Relaxed structures from a DFT study of gaseous TiCpF2; name: (cyclopentadienyl)difluorotitanium

They can include metastable forms and fragments. An ion may have rearranged or come apart. Learned potentials proposed many of the starting structures.

The neutral form of TiCpF2 (5 C, 2 F, 5 H and 1 Ti atoms, doublet), relaxed in ωB97X-D3(BJ):
13
pbc="F F F"
Ti -1.275 -0.417 -0.371
C 0.074 1.154 0.694
C 0.348 -0.098 1.313
C 0.914 -0.954 0.343
C 1.001 -0.237 -0.883
C 0.502 1.071 -0.657
H -0.368 2.026 1.177
H 0.107 -0.37 2.341
H 1.192 -1.997 0.497
H 1.388 -0.623 -1.826
H 0.397 1.853 -1.41
F -2.176 0.338 -1.735
F -2.104 -1.747 0.517

The cation of TiCpF2 (5 C, 2 F, 5 H and 1 Ti atoms, charge +1, singlet), relaxed in ωB97X-D3(BJ):
13
pbc="F F F"
Ti -0.421 -0.912 0.897
C -0.871 0.976 -0.274
C 0.318 1.239 0.481
C 1.305 0.34 0.045
C 0.743 -0.461 -1.014
C -0.581 -0.032 -1.237
H -1.831 1.486 -0.151
H 0.412 1.952 1.303
H 2.313 0.242 0.456
H 1.256 -1.264 -1.549
H -1.287 -0.464 -1.949
F 0.025 -0.827 2.571
F -1.381 -2.276 0.421

The anion of TiCpF2 (5 C, 2 F, 5 H and 1 Ti atoms, charge -1, triplet), relaxed in ωB97X-D3(BJ):
13
pbc="F F F"
Ti 0.645 1.126 -0.525
C -0.717 -0.765 -0.879
C -1.368 0.049 0.091
C -0.563 0.062 1.267
C 0.572 -0.75 1.022
C 0.492 -1.255 -0.301
H -1.073 -0.967 -1.89
H -2.306 0.588 -0.049
H -0.781 0.601 2.191
H 1.415 -0.885 1.702
H 1.222 -1.904 -0.786
F 0.068 2.375 -1.862
F 2.394 1.724 0.018
